Relaxed structures from a DFT study of these cases:
- tetrakis(dimethylamido)hafnium adsorbed on a full inhibitor layer of butanethiol (bound by BuSH + OH* → C4H9S* + H2O; 4.1 per nm²) on amorphous MoO3 with 4.1 OH per nm² (a model of molybdenum's native oxide)
- the reaction Hf(NMe2)4 → Hf(NMe2)3* + NMe2* (Hf(NMe2)4 = tetrakis(dimethylamido)hafnium) at a full inhibitor layer of butanethiol (bound by BuSH + OH* → C4H9S* + H2O; 4.1 per nm²) on amorphous MoO3 with 4.1 OH per nm² (a model of molybdenum's native oxide)
- the reaction [C4H9S]* + Hf(NMe2)4 → NMe2* + [C4H9S]Hf(NMe2)3 (Hf(NMe2)4 = tetrakis(dimethylamido)hafnium) at a full inhibitor layer of butanethiol (bound by BuSH + OH* → C4H9S* + H2O; 4.1 per nm²) on amorphous MoO3 with 4.1 OH per nm² (a model of molybdenum's native oxide)
- tetrakis(dimethylamido)hafnium adsorbed on a full inhibitor layer of butanethiol (bound by BuSH + OH* → C4H9S* + H2O; 4.1 per nm²), less one molecule per cell, on amorphous MoO3 with 4.1 OH per nm² (a model of molybdenum's native oxide)
- the reaction Hf(NMe2)4 → Hf(NMe2)3* + NMe2* (Hf(NMe2)4 = tetrakis(dimethylamido)hafnium) at a full inhibitor layer of butanethiol (bound by BuSH + OH* → C4H9S* + H2O; 4.1 per nm²), less one molecule per cell, on amorphous MoO3 with 4.1 OH per nm² (a model of molybdenum's native oxide)
- the reaction O-H* + Hf(NMe2)4 → O-Hf(NMe2)3* + HNMe2 (Hf(NMe2)4 = tetrakis(dimethylamido)hafnium) at a full inhibitor layer of butanethiol (bound by BuSH + OH* → C4H9S* + H2O; 4.1 per nm²), less one molecule per cell, on amorphous MoO3 with 4.1 OH per nm² (a model of molybdenum's native oxide)
- the reaction [C4H9S]* + Hf(NMe2)4 → NMe2* + [C4H9S]Hf(NMe2)3 (Hf(NMe2)4 = tetrakis(dimethylamido)hafnium) at a full inhibitor layer of butanethiol (bound by BuSH + OH* → C4H9S* + H2O; 4.1 per nm²), less one molecule per cell, on amorphous MoO3 with 4.1 OH per nm² (a model of molybdenum's native oxide)

They can include metastable forms and reference structures, such as a clean host or a free molecule. Learned potentials proposed many of the starting structures, and made any amorphous part.

A slab (C28H70HfMo24N4O70S5), relaxed in r2SCAN+rVV10 with the first 43 atoms held:
202
Lattice="13 0 0 -6.5 11.2583 0 0 0 32.5" pbc="T T F"
O -2.151 4.494 6
O -0.95 9.185 7.229
O 8.567 1.091 7.396
Mo -2.117 4.834 7.626
O -1.539 6.527 7.747
O 6.435 5.624 7.984
O 9.152 5.327 8.115
O -0.499 4.087 8.322
O 10.257 3.019 8.43
O 5.813 8.746 8.506
O 2.169 2.164 8.592
O 3.189 4.625 8.637
Mo -1.074 8.255 8.609
O 0.763 7.199 8.722
Mo 8.963 1.84 8.828
O 2.924 8.847 8.979
O 7.749 3.328 9.081
Mo 7.602 5.463 9.164
O -2.623 8.65 9.317
O 4.824 2.537 9.488
Mo 2.947 3.269 9.6
O 0.022 9.267 9.84
O 9.829 0.616 9.915
O -0.38 1.605 9.937
O 7.693 7.056 9.885
Mo 1.635 8.255 9.87
Mo -0.291 3.282 9.985
O -5.095 9.765 10.029
O 7.378 1.193 10.089
Mo 6.277 8.704 10.109
O -2.503 11.09 10.23
Mo 6.331 2.698 10.397
O 1.331 3.843 10.587
O 6.424 4.612 10.554
O -1.199 6.78 10.633
O 5.244 7.024 10.683
O 5.21 9.742 10.908
Mo -3.538 9.984 10.949
O 9.081 5.018 10.977
O -1.529 3.874 11.064
O 2.178 7.141 11.236
O 3.85 4.557 11.278
O 2.118 9.838 11.312
O 3.044 2.073 11.462
Mo 9.003 0.253 11.633
O 9.092 2.461 11.719
Mo 4.909 5.756 11.893
O 5.999 2.461 12.06
O -2.644 8.664 12.09
Mo -1.516 7.242 12.233
Mo 9.673 4.05 12.287
O 7.28 8.33 12.265
O -4.094 10.904 12.328
O 10.314 0.209 12.669
O 7.545 0.531 12.884
O 0.766 1.872 12.897
O 0.077 7.72 12.896
O -2.215 5.838 13.013
Mo 2.737 1.699 13.134
O 6.084 5.062 13.087
O 3.93 6.675 13.091
Mo 1.984 7.103 13.236
O 11.127 3.192 13.519
O 4.537 0.95 13.614
O 8.578 4.411 13.599
O 3.039 3.159 13.906
Mo 6.294 1.248 14.016
O 1.51 5.674 13.995
Mo 7.028 8.493 13.98
Mo -0.516 2.228 14.156
O 5.548 9.449 14.323
O 2.213 8.312 14.39
O 6.741 2.852 14.67
O 6.886 6.848 14.712
O -4.612 9.213 14.754
O 2.115 0.659 14.851
Mo 6.853 4.894 14.89
O 11.852 0.766 14.968
O 0.286 3.122 15.329
O 6.422 0.238 15.37
O 3.01 10.75 15.504
H -2.022 10.626 15.605
O 5.498 4.789 15.859
Mo 4.6 10.401 15.86
O 8.176 5.095 16.143
O -2.645 10.217 16.23
O -0.488 8.588 16.307
H 3.474 5.769 16.383
Mo -4.593 11.003 16.376
O 6.737 10.458 16.5
H 1.806 5.377 16.647
O -2.876 7.153 16.567
S 4.396 8.179 16.582
H 2.033 8.309 16.74
S 9.832 2.928 17.029
S -0.882 5.155 16.965
H 3.146 3.398 17.221
Mo 9.805 5.299 17.189
C 2.752 5.535 17.17
Mo -1.875 8.576 17.266
H 5.428 0.81 17.44
O 1.985 0.995 17.514
C 2.813 8.088 17.474
H 8.038 7.238 17.568
H 0.711 10.488 17.602
H 8.086 1.486 17.742
H -0.77 2.893 17.729
H 0.793 3.702 17.736
H 6.759 8.406 17.731
H 7.573 3.172 17.841
C 3.215 4.268 17.876
C -0.254 3.813 18.015
S 4.205 11.224 18.015
C 8.391 2.482 18.073
C 2.626 6.724 18.124
H 4.257 4.366 18.191
C 7.618 7.978 18.245
H 2.824 8.9 18.21
H 3.928 0.583 18.349
C 5 0.433 18.376
S -4.188 9.347 18.415
H 1.629 6.721 18.586
C 0.318 10.18 18.578
N -1.155 10.291 18.607
H 5.412 6.56 18.734
H 2.618 4.061 18.772
H 6.725 5.414 18.829
O 9.412 5.414 18.815
H 0.63 9.153 18.763
H 5.848 9.719 18.794
H 12.924 0.12 18.882
H 3.346 6.618 18.945
O -1.51 7.817 18.862
C 5.573 10.73 19.096
H 5.393 1.05 19.192
H 0.766 10.819 19.35
C 6.231 6.225 19.377
C -0.425 4.092 19.494
C 8.74 2.504 19.557
C 7.218 7.369 19.571
H -1.491 4.206 19.716
H 0.052 5.047 19.744
H 2.452 0.555 19.816
H 9.434 1.683 19.768
H 9.269 3.432 19.788
H -0.277 2.028 20.044
H 8.11 7.009 20.087
H 1.23 2.899 20.181
H 6.801 3.179 20.204
H 6.772 8.142 20.21
H 7.023 1.447 20.326
C 0.154 2.982 20.36
Hf -2.047 9.193 20.406
C 7.527 2.405 20.476
H 4.44 8.731 20.497
H 3.197 9.963 20.468
H 4.967 4.897 20.55
C 5.196 10.742 20.568
C 5.683 5.708 20.7
H 0.158 7.154 20.769
H 11.353 0.477 20.878
C 2.697 0.629 20.873
H -1.783 6.134 20.864
H 1.574 8.205 20.874
C 4.152 9.695 20.935
H 3.17 1.609 21.046
H 6.119 10.546 21.13
H 6.488 5.331 21.338
H 5.173 6.505 21.251
N -2.949 10.806 21.307
H 1.749 0.631 21.435
C 0.615 7.954 21.351
N -0.251 9.11 21.417
H 9.662 5.589 21.488
N -3.033 7.67 21.546
C -2.529 6.321 21.633
H 1.344 10.461 21.635
C -0.122 3.21 21.84
C 7.915 2.549 21.941
H -1.199 3.252 22.032
H 8.402 3.511 22.125
C 0.382 10.211 22.103
H -0.244 11.103 22.075
H 8.617 1.765 22.238
H 0.31 4.156 22.177
H -4.577 8.86 22.309
H 8.128 7.109 22.399
H 0.841 7.566 22.356
C 3.985 9.55 22.441
H 0.297 2.413 22.459
C -4.106 7.892 22.484
H 7.044 2.485 22.598
H -2.085 6.124 22.622
H 3.23 8.805 22.696
C -2.763 10.879 22.748
H 4.926 9.245 22.905
H 3.685 10.498 22.897
H 4.242 0.553 23.044
H -2.164 10.043 23.121
H 0.594 9.968 23.156
H -3.728 10.854 23.275
H -3.739 7.864 23.522

A slab (C20H46Mo24O70S5), relaxed in r2SCAN+rVV10 with the first 43 atoms held:
165
Lattice="13 0 0 -6.5 11.2583 0 0 0 30" pbc="T T F"
O -2.151 4.494 6
O -0.95 9.185 7.229
O 8.567 1.091 7.396
Mo -2.117 4.834 7.626
O -1.539 6.527 7.747
O 6.435 5.624 7.984
O 9.152 5.327 8.115
O -0.499 4.087 8.322
O 10.257 3.019 8.43
O 5.813 8.746 8.506
O 2.169 2.164 8.592
O 3.189 4.625 8.637
Mo -1.074 8.255 8.609
O 0.763 7.199 8.722
Mo 8.963 1.84 8.828
O 2.924 8.847 8.979
O 7.749 3.328 9.081
Mo 7.602 5.463 9.164
O -2.623 8.65 9.317
O 4.824 2.537 9.488
Mo 2.947 3.269 9.6
O 0.022 9.267 9.84
O 9.829 0.616 9.915
O -0.38 1.605 9.937
O 7.693 7.056 9.885
Mo 1.635 8.255 9.87
Mo -0.291 3.282 9.985
O -5.095 9.765 10.029
O 7.378 1.193 10.089
Mo 6.277 8.704 10.109
O -2.503 11.09 10.23
Mo 6.331 2.698 10.397
O 1.331 3.843 10.587
O 6.424 4.612 10.554
O -1.199 6.78 10.633
O 5.244 7.024 10.683
O 5.21 9.742 10.908
Mo -3.538 9.984 10.949
O 9.081 5.018 10.977
O -1.529 3.874 11.064
O 2.178 7.141 11.236
O 3.85 4.557 11.278
O 2.118 9.838 11.312
O 3.04 2.056 11.474
Mo 9.013 0.25 11.625
O 9.076 2.459 11.743
Mo 4.897 5.767 11.889
O -2.723 8.584 11.938
O 5.958 2.433 12.052
Mo 9.67 4.059 12.297
Mo -1.505 7.245 12.254
O 7.257 8.287 12.364
O -4.086 10.888 12.36
O 10.303 0.199 12.687
O 7.51 0.494 12.839
O 0.155 7.745 12.758
O 0.792 1.964 12.932
O -2.135 5.768 12.962
Mo 2.715 1.663 13.139
O 6.125 5.095 13.056
O 3.934 6.676 13.091
Mo 1.969 7.136 13.231
O 11.118 3.133 13.527
O 4.533 0.777 13.645
O 8.603 4.433 13.626
O 3.194 3.065 13.933
Mo 6.273 1.187 13.975
O 1.513 5.715 14.02
Mo 7.094 8.414 14.085
Mo -0.503 2.253 14.211
O -1.882 8.173 14.342
O 2.235 8.361 14.368
O 5.663 9.407 14.472
O 6.639 2.857 14.592
O 6.918 6.772 14.798
O 2.051 0.682 14.874
Mo 6.706 4.798 14.884
O -4.49 9.067 14.881
O 11.946 0.747 14.991
H -2.267 10.828 15.151
O 6.541 0.265 15.358
O 0.209 3.198 15.408
O 3.129 10.829 15.541
O 5.252 4.809 15.697
Mo -2.345 8.367 15.995
O -2.553 10.414 15.99
Mo 4.687 10.416 15.969
O 7.899 4.829 16.255
O -3.187 6.714 16.294
H 3.274 5.848 16.423
Mo -4.529 11.063 16.451
H 7.524 2.381 16.578
O 6.791 10.54 16.644
S 4.363 8.221 16.688
H 1.992 8.355 16.729
S 9.835 2.77 16.846
H 1.633 5.451 16.811
O -0.928 8.2 16.881
H 8.39 0.943 17.094
S -1.066 5.098 17.191
Mo 9.619 5.051 17.225
C 8.24 2.003 17.307
H 3.067 3.5 17.323
C 2.613 5.627 17.264
H 7.865 7.16 17.512
C 2.736 8.175 17.51
O 2.2 0.996 17.621
H -0.832 2.845 17.828
H 6.843 8.555 17.764
H 0.664 3.759 18.017
C 3.133 4.38 17.965
S -3.86 9.135 17.98
H 5.682 1.909 18.06
S 4.262 11.22 18.129
C -0.405 3.772 18.231
H 4.182 4.513 18.246
C 2.548 6.834 18.201
C 7.708 8.027 18.156
H 2.705 9.019 18.209
H 6.452 0.455 18.655
C 7.71 2.21 18.71
H 1.579 6.866 18.714
C 6.347 1.529 18.844
O 9.158 5.125 18.835
H 7.604 3.276 18.926
H 2.577 4.167 18.885
H 3.308 6.731 18.984
H 5.383 9.344 18.99
H 6.573 5.73 19.07
H 6.392 10.787 19.133
H 5.441 7.049 19.232
C 5.383 10.399 19.288
H 8.416 1.805 19.444
C 7.485 7.602 19.598
C -0.686 3.889 19.716
C 6.334 6.605 19.684
H -1.766 3.857 19.892
H -0.308 1.802 20.024
H 8.395 7.153 20.004
H -0.333 4.856 20.09
C 5.71 1.766 20.206
H 7.267 8.483 20.212
H 4.73 1.29 20.268
H 1.081 2.815 20.322
H 5.576 2.835 20.391
H 2.819 10.16 20.39
C -0.001 2.753 20.472
C 4.907 10.549 20.726
H 3.766 8.729 20.752
H 11.273 0.349 20.974
H 6.333 1.365 21.01
C 3.625 9.782 21.027
H 5.192 5.479 21.147
C 6.035 6.172 21.111
H 5.711 10.183 21.377
H 6.899 5.675 21.557
H 5.786 7.033 21.739
C -0.327 2.762 21.958
H -1.404 2.677 22.124
H 0.004 3.692 22.426
H 0.158 1.935 22.479
C 3.217 9.887 22.489
H 2.296 9.337 22.687
H 3.051 10.929 22.773
H 3.994 9.487 23.143

A slab (C28H70HfMo24N4O70S5), relaxed in r2SCAN+rVV10 with the first 43 atoms held:
202
Lattice="13 0 0 -6.5 11.2583 0 0 0 32.5" pbc="T T F"
O -2.151 4.494 6
O -0.95 9.185 7.229
O 8.567 1.091 7.396
Mo -2.117 4.834 7.626
O -1.539 6.527 7.747
O 6.435 5.624 7.984
O 9.152 5.327 8.115
O -0.499 4.087 8.322
O 10.257 3.019 8.43
O 5.813 8.746 8.506
O 2.169 2.164 8.592
O 3.189 4.625 8.637
Mo -1.074 8.255 8.609
O 0.763 7.199 8.722
Mo 8.963 1.84 8.828
O 2.924 8.847 8.979
O 7.749 3.328 9.081
Mo 7.602 5.463 9.164
O -2.623 8.65 9.317
O 4.824 2.537 9.488
Mo 2.947 3.269 9.6
O 0.022 9.267 9.84
O 9.829 0.616 9.915
O -0.38 1.605 9.937
O 7.693 7.056 9.885
Mo 1.635 8.255 9.87
Mo -0.291 3.282 9.985
O -5.095 9.765 10.029
O 7.378 1.193 10.089
Mo 6.277 8.704 10.109
O -2.503 11.09 10.23
Mo 6.331 2.698 10.397
O 1.331 3.843 10.587
O 6.424 4.612 10.554
O -1.199 6.78 10.633
O 5.244 7.024 10.683
O 5.21 9.742 10.908
Mo -3.538 9.984 10.949
O 9.081 5.018 10.977
O -1.529 3.874 11.064
O 2.178 7.141 11.236
O 3.85 4.557 11.278
O 2.118 9.838 11.312
O 3.048 2.052 11.491
Mo 9.014 0.251 11.624
O 9.074 2.465 11.744
Mo 4.89 5.766 11.884
O -2.646 8.65 12.034
O 5.974 2.441 12.057
Mo -1.486 7.255 12.246
Mo 9.655 4.063 12.307
O 7.356 8.238 12.261
O -4.087 10.882 12.364
O 10.302 0.203 12.688
O 7.511 0.513 12.82
O 0.163 7.754 12.758
O 0.811 2.007 12.914
O 6.107 5.032 13.014
O -2.173 5.822 12.985
O 3.925 6.66 13.102
Mo 2.728 1.704 13.171
Mo 1.951 7.047 13.225
O 11.106 3.194 13.522
O 8.574 4.432 13.627
O 4.543 0.803 13.657
O 1.448 5.557 13.834
O 3.225 3.13 13.907
Mo 6.29 1.174 13.993
Mo 7.201 8.386 13.98
Mo -0.481 2.341 14.184
O 5.865 9.523 14.315
O 2.15 8.148 14.496
O 6.636 2.828 14.674
O 6.812 6.792 14.668
O -1.59 8.155 14.69
Mo 6.645 4.787 14.847
O -4.278 8.779 14.777
O 2.079 0.841 14.968
O 11.955 0.859 14.98
H -2.651 10.772 14.951
O 6.603 0.178 15.311
O 0.22 3.317 15.36
O 3.239 10.759 15.523
O 5.18 4.837 15.637
Mo 4.842 10.403 15.866
O -2.758 10.455 15.867
H 3.065 5.86 15.954
Mo -2.559 8.466 16.053
O 7.792 4.948 16.24
O -3.283 6.806 16.393
S 4.535 8.138 16.359
O 6.847 10.52 16.514
H 2.461 3.506 16.595
H 1.439 5.769 16.582
Mo 1.92 0.128 16.658
H 4.39 1.775 16.925
C 2.492 5.657 16.861
H 2.24 8.461 16.879
H 5.368 0.3 17.04
S 9.528 2.769 16.956
S -1.227 5.045 17.183
C 2.791 4.247 17.322
Mo 9.457 5.085 17.255
C 3.091 8.073 17.445
O 1.39 1.488 17.504
H 3.865 4.123 17.482
O -1.518 8.704 17.46
C 4.753 0.987 17.607
H 7.739 1.341 17.552
H -0.95 2.74 17.556
H 7.523 7.208 17.576
H 7.25 3.029 17.681
H 0.39 9.98 17.748
C 8.042 2.32 17.934
C 2.874 6.657 17.939
H 6.438 8.527 17.941
H 0.456 3.67 18.009
S 4.297 11.185 18.006
C -0.623 3.616 18.123
S -4.315 9.238 18.091
N 3.645 0.289 18.281
H 2.301 4.033 18.276
C 7.35 8.033 18.27
H 3.306 8.77 18.262
H 5.378 1.482 18.356
H 3.792 6.31 18.421
H 2.108 6.677 18.724
C 0.814 10.134 18.739
H 1.477 11.004 18.702
O 9.034 5.194 18.877
H -0.226 0.718 19.049
H 3.072 2.207 19.001
H -0.634 6.23 19.02
H 1.462 9.277 18.97
H 6.23 10.221 19.054
H 6.247 5.723 19.18
C 5.631 11.113 19.232
H 0.235 7.725 19.285
C 3.207 1.187 19.365
C 8.326 2.311 19.433
Hf -2.115 9.59 19.483
C -1.033 3.519 19.593
H 5.17 7.041 19.601
H 8.844 1.383 19.696
H 11.275 2.681 19.718
H 9.016 3.123 19.67
C 7.246 7.553 19.706
H 2.263 0.858 19.788
C -0.429 7.019 19.78
N -0.198 10.281 19.761
H -1.592 4.407 19.896
C 6.11 6.556 19.88
H 6.544 3.383 19.967
H 8.187 7.092 20.009
H 3.959 1.204 20.166
H 6.411 1.646 20.192
N -1.633 7.651 20.211
H 0.709 2.437 20.255
C 7.09 2.496 20.308
H 0.861 4.174 20.363
H 7.083 8.408 20.369
H 3.405 9.782 20.362
C 0.161 3.346 20.526
H 0.103 6.534 20.613
H -5.007 10.467 20.597
C 5.061 11.123 20.646
H -2.673 5.891 20.748
H 10.922 0.745 20.782
H 4.901 8.988 20.815
C 4.281 9.869 21.015
C 0.443 10.442 21.049
H 1.288 11.138 20.978
C -2.352 6.85 21.173
C 6.02 6.039 21.307
N -3.091 9.932 21.27
H 5.901 11.247 21.34
H 5.214 5.31 21.421
H 0.853 9.486 21.418
H -3.239 7.377 21.521
C -4.443 10.377 21.524
H 6.953 5.555 21.603
C 7.474 2.665 21.772
H -0.243 10.834 21.799
H 8.137 3.525 21.9
H 2.032 0.095 22.036
C -0.251 3.298 21.99
H -1.716 6.62 22.042
H 5.833 6.858 22.008
H 8.005 1.786 22.146
H -0.942 2.473 22.178
H -4.978 9.662 22.171
H -0.759 4.222 22.28
H 6.598 2.82 22.405
H -1.483 9.175 22.414
C -2.444 9.671 22.546
C 3.839 9.868 22.471
H 0.61 3.168 22.648
H 3.272 8.969 22.717
H 3.205 10.732 22.688
H 4.701 9.916 23.141
H -2.275 10.601 23.111
H -3.067 9.021 23.179

A slab (C28H70HfMo24N4O70S5), relaxed in r2SCAN+rVV10 with the first 43 atoms held:
202
Lattice="13 0 0 -6.5 11.2583 0 0 0 32.5" pbc="T T F"
O -2.151 4.494 6
O -0.95 9.185 7.229
O 8.567 1.091 7.396
Mo -2.117 4.834 7.626
O -1.539 6.527 7.747
O 6.435 5.624 7.984
O 9.152 5.327 8.115
O -0.499 4.087 8.322
O 10.257 3.019 8.43
O 5.813 8.746 8.506
O 2.169 2.164 8.592
O 3.189 4.625 8.637
Mo -1.074 8.255 8.609
O 0.763 7.199 8.722
Mo 8.963 1.84 8.828
O 2.924 8.847 8.979
O 7.749 3.328 9.081
Mo 7.602 5.463 9.164
O -2.623 8.65 9.317
O 4.824 2.537 9.488
Mo 2.947 3.269 9.6
O 0.022 9.267 9.84
O 9.829 0.616 9.915
O -0.38 1.605 9.937
O 7.693 7.056 9.885
Mo 1.635 8.255 9.87
Mo -0.291 3.282 9.985
O -5.095 9.765 10.029
O 7.378 1.193 10.089
Mo 6.277 8.704 10.109
O -2.503 11.09 10.23
Mo 6.331 2.698 10.397
O 1.331 3.843 10.587
O 6.424 4.612 10.554
O -1.199 6.78 10.633
O 5.244 7.024 10.683
O 5.21 9.742 10.908
Mo -3.538 9.984 10.949
O 9.081 5.018 10.977
O -1.529 3.874 11.064
O 2.178 7.141 11.236
O 3.85 4.557 11.278
O 2.118 9.838 11.312
O 3.052 2.054 11.488
Mo 9.011 0.251 11.625
O 9.078 2.468 11.743
Mo 4.89 5.766 11.885
O -2.641 8.656 12.038
O 5.971 2.437 12.055
Mo -1.485 7.256 12.245
Mo 9.657 4.064 12.308
O 7.375 8.25 12.273
O -4.089 10.882 12.364
O 10.303 0.204 12.685
O 7.514 0.517 12.823
O 0.161 7.751 12.764
O 0.803 1.983 12.896
O 6.112 5.042 13.008
O -2.177 5.829 12.989
O 3.923 6.658 13.106
Mo 2.727 1.701 13.163
Mo 1.953 7.039 13.227
O 11.115 3.198 13.518
O 8.576 4.434 13.63
O 4.529 0.81 13.665
O 1.444 5.546 13.824
O 3.203 3.135 13.897
Mo 6.286 1.176 13.995
Mo 7.216 8.397 13.991
Mo -0.479 2.327 14.172
O 5.865 9.518 14.323
O 2.141 8.133 14.506
O 6.624 2.822 14.672
O 6.843 6.799 14.674
O -1.581 8.197 14.713
Mo 6.658 4.797 14.846
O -4.27 8.802 14.806
O 2.052 0.833 14.961
O 11.94 0.853 14.98
H -2.633 10.815 14.976
O 6.592 0.172 15.31
O 0.248 3.296 15.335
O 3.212 10.735 15.506
O 5.192 4.855 15.632
H 3.071 5.857 15.94
Mo 4.817 10.406 15.854
O -2.762 10.491 15.887
Mo -2.562 8.489 16.067
O 7.796 4.933 16.26
O -3.268 6.847 16.411
S 4.533 8.136 16.357
O 6.838 10.535 16.515
H 2.497 3.491 16.572
H 1.45 5.741 16.574
Mo 1.91 0.131 16.65
C 2.505 5.641 16.848
H 4.417 1.759 16.905
H 2.238 8.448 16.889
S 9.559 2.763 16.983
H 5.42 0.312 17.09
S -1.23 5.055 17.105
C 2.826 4.232 17.298
Mo 9.44 5.089 17.26
H 3.902 4.122 17.449
C 3.092 8.058 17.45
O 1.411 1.492 17.515
H -0.835 2.75 17.521
O -1.523 8.767 17.495
C 4.787 1.01 17.624
H 7.777 1.314 17.573
H 7.256 2.992 17.641
H 7.531 7.229 17.611
C 8.057 2.307 17.931
C 2.883 6.637 17.931
H 6.433 8.549 17.935
H 0.487 9.8 17.906
H 0.499 3.772 17.978
S 4.265 11.175 17.995
C -0.578 3.657 18.069
S -4.329 9.271 18.126
N 3.681 0.319 18.312
H 2.346 4.008 18.255
C 7.339 8.062 18.291
H 3.307 8.751 18.271
H 5.393 1.549 18.357
H 3.803 6.291 18.409
H 2.118 6.645 18.72
H 1.525 10.939 18.781
O 9.056 5.25 18.892
H -0.712 6.319 18.855
C 0.877 10.063 18.889
H -0.222 0.718 18.958
H 3.077 2.237 18.996
H 6.197 10.225 19.06
H 6.119 5.817 19.194
H 1.53 9.246 19.23
C 5.621 11.139 19.2
H 0.266 7.701 19.293
C 3.227 1.228 19.38
C 8.312 2.35 19.436
Hf -2.09 9.685 19.432
C -1.01 3.572 19.532
H 11.234 2.788 19.639
H 5.104 7.187 19.602
H 8.794 1.416 19.746
H 9.03 3.143 19.651
C -0.448 6.993 19.708
C 7.199 7.596 19.728
H 2.286 0.892 19.804
H -1.505 4.494 19.839
H 6.575 3.518 19.904
C 6.015 6.656 19.892
N -0.177 10.3 19.854
H 8.115 7.091 20.04
H 3.974 1.275 20.186
H 6.361 1.803 20.208
H 0.625 2.347 20.227
N -1.622 7.646 20.172
C 7.079 2.624 20.29
H 0.931 4.062 20.318
H 7.069 8.46 20.386
H 3.427 9.879 20.435
C 0.155 3.303 20.48
H 0.026 6.376 20.482
H -4.967 10.481 20.623
C 5.081 11.237 20.621
H 10.951 0.87 20.717
H -2.649 5.914 20.742
H 4.922 9.12 20.947
H 7.739 0.077 21.008
C 4.302 10.013 21.081
C 0.41 10.633 21.136
C -2.345 6.883 21.155
H 12.436 0.138 21.29
C 5.881 6.143 21.318
N -3.031 9.96 21.256
H 5.042 5.452 21.419
H -3.234 7.419 21.476
C -4.389 10.375 21.539
H 6.787 5.618 21.628
H 0.828 9.74 21.629
C 7.458 2.845 21.748
H 8.153 3.684 21.84
H -0.317 11.09 21.806
C -0.273 3.31 21.941
H -1.71 6.679 22.029
H 5.721 6.969 22.017
H 2.082 0.079 22.076
H -1.052 2.568 22.129
H 7.956 1.966 22.167
H -0.681 4.286 22.221
H -4.904 9.637 22.176
H 6.586 3.061 22.368
H -1.389 9.225 22.368
C -2.368 9.677 22.518
C 3.86 10.122 22.533
H 0.563 3.094 22.609
H 3.223 10.998 22.683
H 3.297 9.243 22.849
H -2.962 8.984 23.132
H -2.231 10.591 23.115
H 4.722 10.225 23.197

A slab (C18H43Mo24NO70S4), relaxed in r2SCAN+rVV10 with the first 43 atoms held:
160
Lattice="13 0 0 -6.5 11.2583 0 0 0 32.5" pbc="T T F"
O -2.151 4.494 6
O -0.95 9.185 7.229
O 8.567 1.091 7.396
Mo -2.117 4.834 7.626
O -1.539 6.527 7.747
O 6.435 5.624 7.984
O 9.152 5.327 8.115
O -0.499 4.087 8.322
O 10.257 3.019 8.43
O 5.813 8.746 8.506
O 2.169 2.164 8.592
O 3.189 4.625 8.637
Mo -1.074 8.255 8.609
O 0.763 7.199 8.722
Mo 8.963 1.84 8.828
O 2.924 8.847 8.979
O 7.749 3.328 9.081
Mo 7.602 5.463 9.164
O -2.623 8.65 9.317
O 4.824 2.537 9.488
Mo 2.947 3.269 9.6
O 0.022 9.267 9.84
O 9.829 0.616 9.915
O -0.38 1.605 9.937
O 7.693 7.056 9.885
Mo 1.635 8.255 9.87
Mo -0.291 3.282 9.985
O -5.095 9.765 10.029
O 7.378 1.193 10.089
Mo 6.277 8.704 10.109
O -2.503 11.09 10.23
Mo 6.331 2.698 10.397
O 1.331 3.843 10.587
O 6.424 4.612 10.554
O -1.199 6.78 10.633
O 5.244 7.024 10.683
O 5.21 9.742 10.908
Mo -3.538 9.984 10.949
O 9.081 5.018 10.977
O -1.529 3.874 11.064
O 2.178 7.141 11.236
O 3.85 4.557 11.278
O 2.118 9.838 11.312
O 3.023 2.057 11.444
Mo 9.01 0.251 11.627
O 9.054 2.457 11.723
Mo 4.899 5.764 11.882
O -2.667 8.608 12.016
O 5.98 2.446 12.056
O 7.172 8.155 12.246
Mo 9.665 4.047 12.289
Mo -1.478 7.235 12.255
O -4.083 10.888 12.361
O 10.279 0.198 12.712
O 0.181 7.773 12.726
O 7.488 0.473 12.837
O 0.844 2.127 13.008
O 6.113 5.038 13.046
O -2.123 5.756 12.959
O 3.947 6.68 13.087
Mo 2.768 1.833 13.153
Mo 1.98 7.147 13.236
O 11.056 3.029 13.505
O 4.512 0.868 13.606
O 8.595 4.429 13.615
O 3.31 3.299 13.758
Mo 6.261 1.146 13.989
O 1.511 5.707 13.978
Mo 7.177 8.309 13.969
Mo -0.486 2.375 14.274
O 2.255 8.331 14.416
O -4.219 8.723 14.499
O 5.933 9.498 14.467
O 6.691 2.791 14.645
O -1.568 7.988 14.582
O 6.858 6.738 14.747
Mo 6.696 4.728 14.851
H -3.103 10.652 14.879
O 2.19 1.146 15.033
O 12.226 0.843 15.156
O 6.485 0.175 15.343
O 0.044 3.516 15.39
O 5.235 4.747 15.652
O -2.923 10.395 15.799
O 3.516 10.843 15.817
Mo -2.548 8.49 15.886
Mo 5.093 10.36 16.091
O 7.88 4.843 16.22
H 3.239 5.9 16.176
O -3.554 7.001 16.491
H 2.685 3.56 16.611
O -5.775 10.356 16.645
Mo 1.801 0.54 16.704
H 1.593 5.785 16.731
S 4.747 8.132 16.698
S 10.053 3.067 17.035
H 2.399 8.423 16.972
H 4.899 0.196 17.122
C 2.632 5.667 17.056
O -1.528 8.64 17.228
H 8.809 1.098 17.317
O 0.792 1.679 17.432
H 7.734 2.496 17.414
C 2.907 4.223 17.45
Mo 9.419 5.3 17.356
S -1.289 5.703 17.584
C 3.193 8.083 17.645
H 3.959 4.095 17.718
C 8.686 2.089 17.764
C 4.541 0.448 18.112
H -0.594 3.51 18.053
N 3.088 0.501 18.174
C 2.955 6.67 18.161
H 2.302 3.896 18.299
S 4.839 11.011 18.328
H 4.942 1.429 18.401
H 3.296 8.822 18.45
C -0.553 4.437 18.641
H 0.497 4.725 18.716
H 3.843 6.343 18.715
H -1.578 10.958 18.816
O 8.777 5.294 18.902
H 2.135 6.716 18.889
H 5.849 8.99 18.994
H 7.015 10.297 19.036
C 8.759 2.02 19.282
C 5.997 10.031 19.318
H 1.561 11.25 19.424
C 2.663 0.891 19.514
H 6.79 1.192 19.538
H 1.586 1.029 19.57
H 9.784 1.776 19.579
H 8.525 3 19.708
H 3.152 1.83 19.807
C 7.813 0.97 19.852
H -2.241 4.056 19.917
C -1.168 4.244 20.013
H -0.607 2.18 20.095
H 2.96 0.118 20.234
H -1.063 5.16 20.605
C -0.517 3.067 20.734
H 3.604 10.169 20.739
H 0.557 3.254 20.847
C 5.752 10.201 20.809
H 4.336 8.599 21.006
H 12.339 0 21.082
C 4.408 9.658 21.279
H 6.559 9.679 21.335
C 7.881 0.912 21.372
H 8.895 0.685 21.71
H 7.218 0.144 21.775
H 7.594 1.869 21.813
H 10.791 2.561 21.988
C -1.148 2.801 22.093
H -0.664 1.968 22.608
H -1.072 3.679 22.74
C 4.208 9.825 22.778
H 3.235 9.449 23.097
H 4.268 10.878 23.065
H 4.976 9.287 23.339
